Relaxed structures from a DFT study of interstitial H in amorphous In-Ga oxide (In:Ga = 1:2)

They can include metastable forms and reference structures, such as a clean host or a free molecule. Learned potentials proposed many of the starting structures, and made any amorphous part.

A periodic cell (Ga48HIn24O108, charge -1), relaxed in r2SCAN:
181
Lattice="13.1812 0 0 0 13.1812 0 0 0 13.1812" pbc="T T T"
O 5.899 10.755 0.038
O 8.042 8.637 0.205
In 1.28 8.701 0.204
In 3.732 10.846 0.188
Ga 8.195 0.581 0.252
O 1.653 1.94 0.511
O 2.991 4.627 0.608
O 7.904 5.301 0.625
O 5.215 7.25 0.897
O 8.529 12.086 0.924
In 11.888 6.544 1.002
Ga 9.684 8.752 0.969
Ga 4.823 0.576 1.056
O 8.689 2.163 1.071
In 6.972 3.449 1.089
O 3.244 12.723 1.075
O 1.69 10.54 1.378
Ga 10.504 11.819 1.414
In 7.241 7.087 1.519
Ga 6.895 11.354 1.501
Ga 0.789 12.131 1.616
O 4.609 2.302 1.729
In 10.717 2.157 1.882
O 9.4 7.283 2.04
O 12.323 11.337 1.991
O 2.183 8.044 2.1
O 10.095 10.1 2.177
Ga 1.266 2.042 2.294
O 12.735 2.814 2.322
Ga 2.396 4.874 2.299
O 12.515 8.08 2.268
O 4.2 10.06 2.263
O 5.716 12.589 2.318
O 0.643 5.59 2.442
O 10.444 0.133 2.494
O 11.064 5.146 2.483
O 7.276 10.024 2.631
In 4.303 7.761 2.761
O 1.071 0.296 2.89
Ga 12.118 9.79 2.993
O 6.594 3.554 3.118
Ga 2.385 9.922 3.115
O 2.338 3.231 3.216
Ga 12.594 4.416 3.228
Ga 0.848 7.5 3.269
O 3.514 5.834 3.364
O 6.272 7.368 3.366
Ga 4.66 11.462 3.402
Ga 9.947 6.243 3.504
In 4.657 2.778 3.723
Ga 8.756 10.155 3.652
O 10.22 2.352 3.915
O 0.672 9.556 3.888
O 2.891 11.635 4.012
O 8.324 5.69 4.146
Ga 9.6 0.363 4.169
O 7.905 1.117 4.189
O 3.409 8.868 4.383
In 8.152 3.371 4.45
O 8.814 8.555 4.592
O 11.255 9.955 4.603
O 8.879 11.724 4.59
Ga 1.717 12.947 4.58
Ga 7.48 7.254 4.705
O 11.005 6.945 4.805
O 5.845 11.501 4.799
Ga 6.665 0.043 4.944
O 5.038 0.997 4.889
O 1.16 6.798 4.91
O 12.36 4.369 5.029
In 2.865 5.473 5.343
O 4.401 3.989 5.369
Ga 11.191 2.954 5.548
O 0.303 12.204 5.46
O 2.376 1.15 5.601
O 12.652 1.744 5.631
Ga 10.502 8.559 5.662
O 9.625 3.966 5.795
O 10.336 0.268 5.92
In 13.063 10.161 5.883
In 12.634 6.253 6.008
Ga 3.152 8.719 6.164
Ga 12.154 13.177 6.318
O 7.217 3.186 6.41
Ga 3.966 0.863 6.507
O 3.759 6.969 6.508
O 6.891 7.602 6.451
O 1.542 4.505 6.598
O 12.189 8.381 6.574
In 9.334 11.698 6.747
O 7.215 12.78 6.731
In 1.031 2.492 6.805
Ga 5.483 3.657 6.814
O 1.695 9.611 6.817
In 5.634 11.121 6.818
O 9.457 9.564 6.932
O 11.618 11.347 7.142
O 4.53 9.417 7.23
Ga 5.41 6.849 7.349
Ga 8.896 3.397 7.399
O 4.962 2.04 7.503
O 4.291 12.522 7.496
O 10.86 2.834 7.571
Ga 7.996 8.719 7.621
O 5.455 5.101 7.911
O 10.544 7.011 7.937
O 0.171 6.42 7.961
O 12.248 0.606 8.081
O 7.18 10.364 8.084
In 6.741 1.121 8.24
O 2.019 1.455 8.335
O 8.737 1.712 8.269
Ga 1.296 5.017 8.496
Ga 12.149 7.832 8.453
Ga 10.451 1.032 8.574
O 0.234 3.484 8.688
O 8.556 4.647 8.733
Ga 1.489 9.913 8.675
O 2.933 4.122 8.883
O 12.86 9.603 8.901
O 9.903 12.374 8.944
O 8.122 7.598 9.004
Ga 11.609 11.06 9.004
O 1.816 11.703 8.963
Ga 11.665 3.497 9.073
O 5.355 7.487 9.089
Ga 4.329 9.02 9.106
Ga 9.584 6.199 9.244
In 0.653 0.21 9.359
O 2.61 8.774 9.478
In 3.711 12.31 9.648
Ga 6.73 11.178 9.714
Ga 2.756 2.42 9.842
O 6.523 2.631 9.803
O 4.982 10.589 9.844
O 6.485 12.968 9.841
In 4.487 5.018 9.942
O 10.995 4.958 9.868
O 4.089 1.134 9.984
O 11.074 2.013 10.148
H 1.241 5.763 10.129
Ga 7.604 4.016 10.202
Ga 6.974 7.077 10.33
O 11.961 7.569 10.348
O 10.642 10.155 10.392
O 12.411 12.196 10.367
O 6.396 5.352 10.636
O 1.404 1.325 11.03
O 8.776 6.413 11.013
O 7.862 10.66 11.058
In 9.604 11.878 11.075
In 12.312 5.763 11.234
In 5.709 1.432 11.299
O 3.308 3.616 11.322
O 3.694 6.383 11.381
Ga 11.643 8.988 11.426
O 6.058 8.233 11.5
Ga 10.007 2.189 11.647
O 8.811 3.605 11.606
O 9.006 0.623 11.746
O 3.052 12.003 11.675
O 0.282 4.164 11.847
In 2.026 5.303 12.016
O 13.16 9.852 12.133
Ga 12.673 11.631 12.104
Ga 6.977 9.615 12.293
In 0.06 2.233 12.405
Ga 9.137 5.31 12.429
Ga 4.505 7.621 12.43
Ga 2.4 0.339 12.584
O 3.997 1.343 12.617
O 5.785 3.335 12.624
O 3.241 8.94 12.667
O 10.923 5.372 12.796
O 0.476 6.794 12.837
O 10.919 11.754 12.775
O 11.271 2.082 13.01
O 11.012 8.289 13.022
O 6.406 0.562 13.118
Ga 3.974 3.161 13.111
O 0.532 12.809 13.073

A periodic cell (Ga48HIn24O108, charge -1), relaxed in HSE06:
181
Lattice="13.1812 0 0 0 13.1812 0 0 0 13.1812" pbc="T T T"
O 5.904 10.745 0.032
Ga 8.184 0.574 0.239
O 8.04 8.643 0.208
In 1.307 8.719 0.191
In 3.746 10.861 0.188
O 1.624 1.91 0.534
O 2.998 4.618 0.622
O 7.929 5.321 0.608
O 5.209 7.257 0.895
O 8.521 12.09 0.922
In 11.935 6.557 0.973
Ga 9.679 8.744 0.98
Ga 4.824 0.585 1.062
O 8.705 2.149 1.054
In 7.033 3.471 1.077
O 3.259 12.723 1.069
O 1.693 10.543 1.384
Ga 10.499 11.806 1.411
In 7.231 7.093 1.503
Ga 6.89 11.355 1.493
Ga 0.778 12.123 1.623
O 4.596 2.295 1.752
In 10.726 2.12 1.877
O 12.316 11.324 1.992
O 9.351 7.305 2.064
O 2.185 8.053 2.093
O 10.079 10.101 2.176
Ga 1.251 2.032 2.314
O 12.72 2.812 2.33
Ga 2.395 4.856 2.31
O 12.504 8.066 2.293
O 4.201 10.062 2.262
O 5.712 12.584 2.31
O 0.652 5.583 2.433
O 10.441 0.118 2.491
O 11.084 5.203 2.463
O 7.262 10.043 2.639
In 4.302 7.756 2.763
O 1.072 0.281 2.904
Ga 12.13 9.782 2.999
O 6.634 3.536 3.093
Ga 2.39 9.921 3.11
O 2.322 3.223 3.219
Ga 12.585 4.428 3.213
Ga 0.858 7.494 3.257
O 3.498 5.84 3.368
O 6.271 7.353 3.35
Ga 4.666 11.457 3.399
Ga 9.947 6.262 3.494
Ga 8.744 10.155 3.649
In 4.706 2.776 3.721
O 10.232 2.347 3.9
O 0.677 9.558 3.888
O 2.898 11.632 4.009
Ga 9.606 0.358 4.168
O 7.918 1.114 4.212
O 8.337 5.691 4.154
In 8.167 3.377 4.446
O 3.406 8.862 4.373
O 8.797 8.566 4.6
O 11.262 9.949 4.602
O 8.886 11.719 4.59
Ga 1.724 12.931 4.593
Ga 7.479 7.249 4.692
O 10.974 6.949 4.825
O 5.834 11.514 4.809
O 5.064 1.008 4.893
O 1.149 6.781 4.896
Ga 6.682 0.037 4.963
O 12.351 4.385 5.015
In 2.868 5.469 5.34
O 4.411 3.982 5.35
Ga 11.204 2.955 5.538
O 0.306 12.199 5.475
O 2.388 1.117 5.636
O 12.664 1.751 5.657
Ga 10.49 8.571 5.665
O 9.636 3.944 5.788
O 10.357 0.249 5.902
In 13.056 10.159 5.881
In 12.62 6.277 5.983
Ga 3.144 8.724 6.153
Ga 12.164 13.179 6.328
O 7.223 3.242 6.381
O 6.876 7.591 6.438
Ga 4.001 0.858 6.501
O 3.752 6.974 6.489
O 1.577 4.477 6.592
O 12.179 8.388 6.573
In 9.362 11.692 6.729
O 7.223 12.756 6.741
In 1.048 2.483 6.814
Ga 5.491 3.657 6.802
O 1.69 9.623 6.806
In 5.631 11.118 6.817
O 9.43 9.569 6.926
O 11.607 11.343 7.146
O 4.519 9.423 7.217
Ga 5.397 6.846 7.338
Ga 8.889 3.382 7.385
O 5.004 2.032 7.497
O 4.313 12.528 7.505
O 10.847 2.814 7.565
Ga 7.977 8.71 7.613
O 5.405 5.098 7.898
O 0.164 6.422 7.93
O 10.537 7.036 7.961
O 12.247 0.586 8.095
O 7.138 10.331 8.091
O 8.729 1.683 8.21
In 6.749 1.087 8.265
O 1.998 1.488 8.373
Ga 1.262 5.013 8.465
Ga 12.149 7.837 8.454
Ga 10.444 1.025 8.571
O 0.2 3.497 8.662
O 8.567 4.618 8.739
Ga 1.487 9.934 8.663
O 2.88 4.166 8.942
O 12.863 9.613 8.886
O 8.09 7.568 8.978
Ga 11.614 11.067 9.011
O 1.831 11.72 8.973
O 9.908 12.372 8.957
Ga 11.637 3.494 9.06
O 5.322 7.475 9.081
Ga 4.315 9.022 9.086
Ga 9.577 6.187 9.235
In 0.659 0.215 9.371
O 2.599 8.784 9.454
Ga 6.711 11.156 9.714
In 3.722 12.321 9.658
O 6.589 2.573 9.841
O 4.963 10.58 9.841
O 6.447 12.941 9.84
Ga 2.745 2.437 9.878
O 11.006 4.968 9.859
In 4.453 5.072 9.931
O 4.079 1.149 9.997
O 11.041 2.02 10.136
Ga 7.607 4.007 10.211
H 1.137 5.775 10.168
Ga 6.965 7.058 10.32
O 11.98 7.58 10.351
O 10.659 10.164 10.408
O 12.433 12.19 10.367
O 6.375 5.333 10.601
O 1.389 1.338 11.047
O 8.756 6.398 10.992
O 7.858 10.658 11.051
In 9.602 11.868 11.075
In 12.358 5.763 11.191
In 5.689 1.436 11.311
O 3.33 3.635 11.338
O 3.673 6.399 11.396
Ga 11.648 8.983 11.438
O 6.067 8.217 11.498
O 8.829 3.615 11.612
O 9.017 0.61 11.749
Ga 10.005 2.182 11.655
O 3.076 12.027 11.682
O 0.292 4.179 11.906
In 2.034 5.3 12.044
O 13.156 9.851 12.149
Ga 12.669 11.628 12.106
Ga 6.981 9.608 12.286
In 0.067 2.251 12.426
Ga 9.169 5.323 12.413
Ga 4.505 7.636 12.43
Ga 2.399 0.344 12.601
O 3.989 1.367 12.633
O 5.809 3.329 12.658
O 3.256 8.965 12.665
O 10.952 5.422 12.759
O 0.508 6.82 12.846
O 10.915 11.757 12.773
O 11.28 2.083 13.007
O 11.011 8.299 13.037
O 6.396 0.559 13.109
Ga 4.003 3.178 13.129
O 0.54 12.784 13.078

A periodic cell (Ga48In24O108), relaxed in r2SCAN:
180
Lattice="13.1812 0 0 0 13.1812 0 0 0 13.1812" pbc="T T T"
O 5.883 10.744 0.027
Ga 8.198 0.568 0.239
O 8.046 8.625 0.191
In 1.26 8.676 0.228
In 3.711 10.847 0.181
O 1.608 1.992 0.495
O 7.907 5.296 0.631
O 3.038 4.599 0.669
O 5.214 7.243 0.872
Ga 9.69 8.747 0.949
O 8.531 12.073 0.913
Ga 4.82 0.551 1.058
O 8.718 2.146 1.052
In 7.009 3.432 1.097
In 11.826 6.535 1.064
O 3.223 12.719 1.081
O 1.684 10.52 1.39
Ga 10.507 11.811 1.413
In 7.241 7.086 1.506
Ga 6.889 11.349 1.48
Ga 0.792 12.118 1.615
O 4.617 2.277 1.736
In 10.73 2.155 1.884
O 9.445 7.257 2.011
O 12.323 11.33 1.997
O 2.178 8.016 2.097
O 12.54 8.081 2.245
O 10.094 10.085 2.168
Ga 1.252 2.036 2.293
Ga 2.388 4.848 2.339
O 4.194 10.04 2.258
O 5.708 12.569 2.316
O 12.728 2.815 2.36
O 10.445 0.129 2.488
O 11.06 5.124 2.537
O 0.638 5.566 2.462
O 7.261 10.009 2.602
In 4.308 7.769 2.733
O 1.075 0.288 2.882
Ga 12.122 9.783 2.993
O 6.613 3.532 3.113
Ga 2.382 9.905 3.119
O 2.343 3.201 3.232
Ga 12.596 4.407 3.286
O 3.53 5.841 3.339
O 6.271 7.369 3.345
Ga 0.854 7.488 3.287
Ga 4.663 11.435 3.4
Ga 9.918 6.232 3.517
Ga 8.731 10.146 3.631
In 4.683 2.76 3.722
O 10.201 2.348 3.918
O 0.671 9.523 3.896
O 2.891 11.606 4.011
Ga 9.591 0.35 4.162
O 7.895 1.099 4.182
O 8.3 5.686 4.151
O 3.397 8.835 4.381
In 8.151 3.349 4.46
O 8.793 8.552 4.579
O 11.261 9.949 4.603
O 8.864 11.706 4.579
Ga 1.708 12.91 4.565
Ga 7.457 7.25 4.703
O 10.979 6.961 4.8
O 5.841 11.478 4.801
Ga 6.668 0.016 4.941
O 5.042 0.981 4.891
O 1.136 6.754 4.926
O 12.353 4.366 5.093
O 4.484 4.027 5.328
In 2.917 5.485 5.296
O 0.286 12.181 5.442
O 2.368 1.09 5.611
O 12.603 1.7 5.582
Ga 11.164 2.94 5.557
Ga 10.483 8.575 5.648
O 9.606 3.965 5.812
O 10.305 0.246 5.922
In 13.066 10.145 5.887
In 12.575 6.283 6.019
Ga 3.15 8.713 6.167
Ga 12.122 13.137 6.301
O 7.213 3.138 6.433
Ga 3.974 0.844 6.497
O 1.682 4.346 6.47
O 3.735 6.957 6.529
O 6.869 7.577 6.455
O 12.181 8.367 6.587
In 0.995 2.384 6.745
In 9.311 11.678 6.745
O 7.21 12.763 6.734
Ga 5.486 3.642 6.81
O 1.699 9.616 6.818
In 5.628 11.108 6.823
O 9.443 9.535 6.935
O 11.601 11.324 7.131
O 4.535 9.397 7.234
Ga 8.881 3.36 7.413
Ga 5.389 6.828 7.361
O 4.927 2.044 7.506
O 4.301 12.521 7.506
O 10.823 2.792 7.571
Ga 7.969 8.704 7.618
O 5.378 5.072 7.932
O 0.279 6.43 7.974
O 10.627 6.933 7.96
O 12.257 0.587 8.06
O 7.175 10.35 8.091
In 6.721 1.114 8.235
Ga 1.297 4.934 8.196
O 8.723 1.685 8.313
O 1.995 1.523 8.371
O 0.157 3.514 8.497
Ga 12.191 7.831 8.47
Ga 10.453 1.013 8.575
O 8.544 4.628 8.737
Ga 1.505 9.929 8.676
O 12.874 9.609 8.891
O 8.134 7.561 8.985
Ga 11.608 11.057 8.999
O 1.838 11.719 8.956
O 9.917 12.354 8.952
Ga 11.642 3.499 9.053
O 2.737 4.311 9.11
O 5.345 7.462 9.103
Ga 4.325 9.008 9.111
Ga 9.581 6.167 9.233
In 0.659 0.209 9.355
O 2.602 8.763 9.474
Ga 6.717 11.17 9.721
In 3.734 12.331 9.657
O 6.503 2.62 9.799
O 6.419 12.956 9.832
Ga 2.712 2.455 9.908
O 10.979 4.933 9.904
O 4.973 10.574 9.851
O 4.056 1.173 9.998
In 4.478 5.071 9.967
O 11.105 2.009 10.146
Ga 7.587 3.994 10.206
Ga 6.998 7.071 10.339
O 12.077 7.567 10.361
O 10.652 10.13 10.386
O 12.427 12.183 10.363
O 6.401 5.353 10.652
O 1.386 1.358 11.033
O 8.803 6.415 11.021
O 7.861 10.658 11.057
In 9.615 11.858 11.08
In 5.693 1.428 11.302
In 12.224 5.778 11.307
O 3.362 3.628 11.375
O 3.616 6.42 11.378
Ga 11.664 8.985 11.424
O 0.398 4.226 11.514
O 6.056 8.226 11.491
Ga 10.019 2.187 11.639
O 8.807 3.593 11.6
O 9.036 0.613 11.745
O 3.047 12.02 11.671
In 2.071 5.285 12.145
Ga 12.689 11.628 12.104
O 13.165 9.842 12.154
In 0.067 2.345 12.347
Ga 6.972 9.611 12.29
Ga 9.124 5.287 12.43
Ga 4.49 7.644 12.421
Ga 2.379 0.345 12.593
O 3.987 1.333 12.634
O 5.821 3.311 12.637
O 3.215 8.942 12.67
O 0.481 6.724 12.842
O 10.931 11.737 12.774
O 10.913 5.306 12.858
O 11.304 2.166 12.994
O 11.009 8.243 12.994
O 6.406 0.539 13.111
O 0.548 12.797 13.076
Ga 4.024 3.141 13.152

A periodic cell (Ga48HIn24O108, charge +1), relaxed in r2SCAN:
181
Lattice="13.1812 0 0 0 13.1812 0 0 0 13.1812" pbc="T T T"
O 5.886 10.723 0.043
O 8.054 8.599 0.2
In 1.243 8.676 0.249
In 3.711 10.883 0.246
Ga 8.213 0.566 0.273
O 2.98 4.598 0.415
O 1.599 1.959 0.483
O 7.869 5.294 0.665
Ga 9.708 8.719 0.946
O 8.521 12.065 0.934
Ga 4.851 0.589 1.044
In 11.915 6.495 1.038
O 5.228 7.221 0.954
O 8.695 2.151 1.081
In 6.979 3.425 1.105
O 3.266 12.783 1.103
O 1.681 10.559 1.425
Ga 10.487 11.798 1.427
Ga 6.879 11.34 1.501
In 7.264 7.093 1.577
O 4.686 2.338 1.672
Ga 0.733 12.122 1.664
In 10.721 2.163 1.893
O 9.42 7.258 2.032
O 12.294 11.315 2.025
O 2.201 8.034 2.089
Ga 2.411 4.856 2.161
O 12.579 8.085 2.211
O 10.084 10.064 2.17
Ga 1.254 2.031 2.28
O 12.736 2.807 2.341
O 4.196 10.069 2.285
O 5.72 12.592 2.322
O 0.65 5.564 2.37
O 10.445 0.134 2.482
O 11.095 5.124 2.529
O 7.25 9.988 2.608
In 4.31 7.771 2.803
O 1.078 0.298 2.908
Ga 12.115 9.761 3.008
O 2.376 3.235 3.122
O 6.635 3.526 3.131
Ga 2.377 9.938 3.138
Ga 12.64 4.401 3.258
O 3.505 5.812 3.261
Ga 0.886 7.487 3.268
O 6.265 7.356 3.409
Ga 4.663 11.475 3.418
Ga 9.929 6.212 3.491
Ga 8.722 10.153 3.632
In 4.713 2.737 3.687
O 10.242 2.355 3.937
O 0.671 9.503 3.919
O 2.898 11.633 4.041
Ga 9.619 0.357 4.163
O 7.925 1.114 4.202
O 8.319 5.676 4.154
O 3.376 8.858 4.39
In 8.188 3.355 4.469
O 8.774 8.573 4.607
O 11.254 9.98 4.605
O 8.859 11.725 4.568
Ga 1.723 12.946 4.598
O 10.967 7.001 4.75
Ga 7.482 7.233 4.738
O 5.865 11.47 4.798
Ga 6.707 0.002 4.932
O 5.06 0.958 4.878
O 1.148 6.692 4.886
O 12.44 4.361 5.076
O 4.477 3.986 5.285
In 2.914 5.429 5.251
O 0.32 12.18 5.47
O 12.675 1.731 5.635
Ga 11.216 2.953 5.572
Ga 10.455 8.61 5.636
O 2.384 1.111 5.673
O 9.655 3.978 5.826
O 10.357 0.248 5.912
In 12.538 6.322 5.932
In 13.065 10.149 5.911
Ga 3.141 8.691 6.167
Ga 12.167 13.156 6.32
O 7.239 3.172 6.423
O 3.771 6.945 6.428
Ga 4.014 0.8 6.5
O 6.908 7.542 6.494
O 12.123 8.39 6.573
O 1.917 4.358 6.725
In 9.333 11.709 6.738
O 7.236 12.749 6.732
In 1.042 2.436 6.841
Ga 5.493 3.591 6.754
In 5.653 11.085 6.812
O 1.668 9.498 6.88
O 9.445 9.587 6.946
O 4.524 9.379 7.241
O 11.64 11.344 7.156
Ga 5.388 6.822 7.317
Ga 8.91 3.387 7.427
O 4.956 2.012 7.509
O 4.3 12.464 7.508
O 10.881 2.822 7.591
Ga 8.029 8.685 7.656
O 5.256 5.034 7.85
O 0.008 6.393 7.899
O 10.41 7.082 7.969
O 12.304 0.619 8.079
O 7.158 10.308 8.092
In 6.773 1.091 8.237
O 8.768 1.691 8.265
Ga 1.214 5.096 8.285
Ga 12.045 7.838 8.445
O 2.048 1.512 8.459
Ga 10.488 1.035 8.587
O 0.245 3.542 8.594
O 8.472 4.634 8.747
Ga 1.471 9.816 8.732
O 12.837 9.568 8.914
Ga 11.599 11.05 9.016
O 1.816 11.623 8.967
O 9.949 12.375 8.96
Ga 11.695 3.51 9.082
O 5.238 7.37 9.099
O 8.035 7.58 9.057
Ga 4.356 8.999 9.091
Ga 9.497 6.171 9.244
In 0.664 0.136 9.361
O 2.31 5.564 9.62
O 2.652 8.754 9.603
Ga 6.771 11.145 9.713
In 3.701 12.16 9.688
O 6.537 2.57 9.797
O 10.944 4.96 9.838
In 4.381 5.191 9.775
O 6.616 12.934 9.847
O 5.025 10.529 9.88
O 4.187 0.944 9.99
Ga 2.806 2.117 10.058
O 11.115 2.025 10.169
Ga 7.521 4.006 10.237
O 11.999 7.55 10.342
Ga 6.949 7.037 10.41
O 10.644 10.136 10.402
O 12.427 12.166 10.389
O 6.27 5.337 10.624
H 3.126 7.311 10.815
O 3.409 3.614 11.014
O 8.719 6.36 11.046
O 1.399 1.249 11.08
O 7.897 10.636 11.064
In 9.616 11.878 11.083
In 5.786 1.35 11.287
In 12.149 5.765 11.295
O 3.592 6.677 11.425
Ga 11.656 8.972 11.421
O 0.252 4.137 11.529
O 6.045 8.253 11.516
Ga 9.993 2.197 11.641
O 8.774 3.595 11.612
O 3.022 11.995 11.724
O 9.019 0.619 11.765
In 1.984 5.231 11.809
Ga 12.677 11.611 12.135
O 13.165 9.826 12.157
Ga 7.018 9.623 12.306
In 0.022 2.268 12.37
Ga 9.089 5.271 12.475
O 3.966 1.39 12.563
O 5.85 3.319 12.578
Ga 4.559 7.798 12.58
Ga 2.373 0.327 12.658
O 0.498 6.712 12.75
O 3.207 9.002 12.71
O 10.919 11.727 12.79
O 10.88 5.302 12.874
O 11.262 2.135 13.009
O 11.028 8.212 12.998
O 6.413 0.528 13.121
Ga 4.071 3.171 13.067
O 0.519 12.789 13.118

A periodic cell (Ga48HIn24O108, charge +1), relaxed in HSE06:
181
Lattice="13.1812 0 0 0 13.1812 0 0 0 13.1812" pbc="T T T"
O 5.893 10.713 0.038
O 8.059 8.614 0.205
In 1.273 8.683 0.229
In 3.723 10.886 0.244
Ga 8.199 0.563 0.257
O 2.962 4.585 0.426
O 1.571 1.938 0.501
O 7.893 5.326 0.648
O 8.511 12.073 0.929
In 11.973 6.499 1.023
O 5.223 7.234 0.951
Ga 9.712 8.71 0.958
Ga 4.847 0.58 1.056
O 8.71 2.143 1.06
In 7.051 3.461 1.088
O 3.273 12.773 1.088
O 1.685 10.557 1.428
Ga 10.485 11.79 1.422
Ga 6.88 11.335 1.496
In 7.253 7.113 1.565
O 4.618 2.301 1.722
Ga 0.733 12.116 1.668
In 10.727 2.129 1.886
O 12.293 11.313 2.028
O 9.365 7.289 2.066
O 2.191 8.038 2.077
Ga 2.384 4.856 2.17
O 12.551 8.075 2.248
O 10.076 10.07 2.167
Ga 1.233 2.029 2.296
O 12.712 2.806 2.34
O 4.197 10.066 2.285
O 5.715 12.579 2.314
O 0.632 5.568 2.351
O 10.437 0.123 2.477
O 11.1 5.176 2.513
O 7.247 10.004 2.619
In 4.303 7.761 2.8
O 1.083 0.289 2.919
Ga 12.118 9.763 3.011
O 2.325 3.251 3.129
O 6.666 3.493 3.099
Ga 2.381 9.942 3.131
Ga 12.62 4.41 3.241
O 3.482 5.817 3.262
Ga 0.884 7.506 3.267
O 6.259 7.345 3.395
Ga 4.671 11.463 3.42
Ga 9.925 6.232 3.487
Ga 8.721 10.148 3.633
In 4.763 2.729 3.703
O 10.249 2.349 3.921
O 0.673 9.509 3.916
O 2.905 11.633 4.036
Ga 9.623 0.354 4.162
O 7.936 1.109 4.228
O 8.324 5.672 4.157
O 3.366 8.849 4.375
In 8.2 3.36 4.462
O 8.763 8.577 4.616
O 11.257 9.968 4.606
O 8.873 11.719 4.569
Ga 1.729 12.937 4.611
Ga 7.478 7.228 4.724
O 10.932 6.989 4.788
O 5.857 11.483 4.811
O 5.084 0.966 4.893
O 1.136 6.68 4.866
Ga 6.722 13.18 4.962
O 12.424 4.371 5.055
In 2.912 5.426 5.247
O 4.471 3.972 5.279
O 0.323 12.179 5.487
Ga 11.226 2.951 5.563
Ga 10.447 8.611 5.646
O 2.397 1.089 5.699
O 12.69 1.742 5.667
O 9.662 3.953 5.817
O 10.377 0.233 5.896
In 12.537 6.331 5.913
In 13.055 10.15 5.91
Ga 3.132 8.695 6.154
Ga 12.177 13.163 6.332
O 7.242 3.233 6.392
O 3.764 6.948 6.408
Ga 4.038 0.795 6.506
O 6.891 7.537 6.477
O 12.121 8.395 6.569
O 1.918 4.362 6.723
In 9.362 11.701 6.716
O 7.25 12.725 6.747
In 1.062 2.443 6.849
Ga 5.498 3.591 6.75
In 5.652 11.079 6.814
O 1.664 9.512 6.866
O 9.418 9.589 6.939
O 4.51 9.384 7.224
O 11.628 11.341 7.162
Ga 5.376 6.821 7.305
Ga 8.905 3.376 7.409
O 5.004 1.999 7.506
O 4.324 12.466 7.517
O 10.873 2.809 7.589
Ga 8.008 8.678 7.646
O 5.226 5.034 7.836
O 0.002 6.395 7.872
O 10.412 7.111 8
O 12.296 0.601 8.095
O 7.12 10.278 8.1
O 8.758 1.672 8.218
In 6.782 1.058 8.271
Ga 1.208 5.107 8.279
Ga 12.057 7.841 8.444
O 2.025 1.529 8.48
Ga 10.48 1.033 8.591
O 0.232 3.561 8.579
Ga 1.472 9.834 8.718
O 8.494 4.609 8.751
O 12.841 9.576 8.9
O 8.011 7.548 9.026
Ga 11.603 11.054 9.025
O 1.829 11.637 8.975
O 9.956 12.377 8.98
Ga 11.683 3.511 9.068
O 5.223 7.371 9.083
Ga 4.345 9 9.071
Ga 9.497 6.165 9.235
In 0.667 0.137 9.366
O 2.3 5.582 9.616
O 2.645 8.767 9.584
Ga 6.758 11.132 9.713
In 3.708 12.161 9.699
O 6.585 2.533 9.84
O 10.963 4.971 9.831
In 4.366 5.192 9.757
O 5.012 10.522 9.873
O 6.583 12.915 9.858
O 4.17 0.944 10.003
Ga 2.793 2.12 10.073
O 11.086 2.038 10.158
Ga 7.535 4.002 10.238
O 12.041 7.557 10.348
Ga 6.94 7.022 10.39
O 10.664 10.14 10.42
O 12.45 12.156 10.39
O 6.262 5.322 10.589
H 3.12 7.303 10.816
O 3.409 3.629 10.969
O 8.711 6.354 11.026
O 1.385 1.254 11.091
O 7.898 10.637 11.056
In 9.619 11.87 11.086
In 5.746 1.37 11.304
In 12.169 5.769 11.281
O 3.59 6.681 11.426
Ga 11.665 8.964 11.433
O 6.06 8.238 11.516
Ga 9.994 2.194 11.649
O 8.786 3.606 11.621
O 0.266 4.153 11.551
O 3.045 12.006 11.73
O 9.032 0.611 11.769
In 2.009 5.216 11.8
Ga 12.677 11.606 12.136
O 13.163 9.823 12.177
Ga 7.026 9.619 12.297
In 0.032 2.289 12.38
Ga 9.116 5.292 12.46
O 3.947 1.419 12.576
O 5.832 3.332 12.647
Ga 4.567 7.801 12.57
Ga 2.369 0.323 12.664
O 3.224 9.012 12.706
O 0.521 6.726 12.75
O 10.92 11.734 12.788
O 10.901 5.343 12.858
O 11.276 2.142 13.002
O 11.032 8.212 13.012
O 6.397 0.547 13.118
O 0.531 12.765 13.121
Ga 4.076 3.161 13.173
